Relaxed point defects in Ca2Al6O11 (P42/mnm)

Each is one defect in a periodic cell, named by the atoms that it adds and removes. Nearby atoms may have rearranged, and its site needn't be the most stable one. Unless it was free, the lattice is the bulk crystal's, which may come from another functional.

One Ca vacancy (Al36Ca11O66, net moment 2 μB), relaxed in r2SCAN:
113
Lattice="0 0 8.5092 11.1739 0 0 11.1739 11.1739 17.0184" pbc="T T T"
O 8.787 0.301 1.426
O 11.134 0.04 2.837
Al 3.508 0.386 2.838
O 6.79 1.227 2.838
O 8.788 0.287 4.255
Al 12.146 1.032 4.255
O 4.333 1.236 4.255
Al 5.972 2.065 4.255
O 10.887 2.386 4.255
O 11.134 0.04 5.673
Al 3.508 0.386 5.671
O 6.79 1.227 5.671
O 13.036 2.036 5.664
Ca 8.999 2.175 5.671
O 5.332 3.225 5.675
Al 11.588 3.541 5.667
O 8.787 0.301 7.084
Al 12.142 1.058 7.088
O 4.331 1.219 7.101
Al 5.964 2.047 7.095
O 10.873 2.387 7.084
Ca 14.581 3.418 7.094
O 7.532 3.642 7.091
O 12.397 4.393 7.085
O 11.113 0.061 8.509
Al 3.481 0.271 8.509
O 6.795 1.221 8.509
O 12.996 2.062 8.509
Ca 8.989 2.185 8.509
O 5.335 3.222 8.509
Al 11.596 3.534 8.509
O 9.953 4.379 8.509
Al 6.594 4.58 8.509
O 14.431 5.305 8.509
Al 12.142 1.058 9.93
O 4.331 1.219 9.917
Al 5.964 2.047 9.924
O 10.873 2.387 9.935
Ca 14.581 3.418 9.925
O 7.532 3.642 9.927
O 12.397 4.393 9.933
Al 9.127 5.21 9.924
O 5.62 5.554 9.93
Al 13.284 6.024 9.918
Ca 8.999 2.175 11.347
O 5.332 3.225 11.343
O 9.947 4.384 11.347
Al 6.594 4.58 11.34
O 14.414 5.318 11.349
O 7.949 5.842 11.343
O 12.429 6.852 11.335
O 13.036 2.036 11.355
Al 11.588 3.541 11.351
Al 15.789 6.559 11.351
Ca 14.584 3.449 12.764
O 7.526 3.648 12.764
O 12.389 4.411 12.764
Al 9.109 5.201 12.764
O 5.609 5.565 12.764
Al 13.275 6.043 12.764
O 9.938 6.841 12.764
O 14.866 7.482 12.764
Ca 18.899 7.763 12.764
O 9.947 4.384 14.18
Al 6.594 4.58 14.188
O 14.414 5.318 14.178
O 7.949 5.842 14.184
Al 15.789 6.559 14.177
O 12.429 6.852 14.192
Al 10.788 7.666 14.18
O 17.03 7.934 14.178
Ca 13.322 9.026 14.484
Al 9.127 5.21 15.604
O 5.62 5.554 15.598
Al 13.284 6.024 15.61
O 9.955 6.843 15.611
O 14.902 7.446 15.576
Ca 18.93 7.767 15.603
O 11.309 8.851 15.586
Al 16.324 9.064 15.61
O 17.955 9.951 15.595
Al 21.29 10.205 15.597
O 7.951 5.839 17.018
Al 15.767 6.581 17.018
O 12.442 6.802 17.018
Al 10.903 7.693 17.018
O 17.042 7.917 17.018
O 20.286 9.352 17.018
O 15.546 9.905 17.018
Al 18.814 10.752 17.018
O 9.955 6.843 18.426
Ca 18.93 7.767 18.434
Al 16.324 9.064 18.427
O 17.955 9.951 18.442
Al 21.29 10.205 18.439
O 14.902 7.446 18.461
O 11.309 8.851 18.451
O 13.497 11.039 18.451
Ca 13.322 9.026 19.552
O 15.496 9.919 19.845
Al 10.788 7.666 19.857
O 17.03 7.934 19.858
O 20.312 9.312 19.864
Al 18.807 10.76 19.86
O 11.374 8.845 21.273
Al 16.305 9.072 21.273
O 17.937 9.959 21.273
Al 21.316 10.202 21.273
O 13.503 10.974 21.273
O 20.312 9.312 22.682
O 15.496 9.919 22.701
Al 18.807 10.76 22.685
O 13.497 11.039 24.095
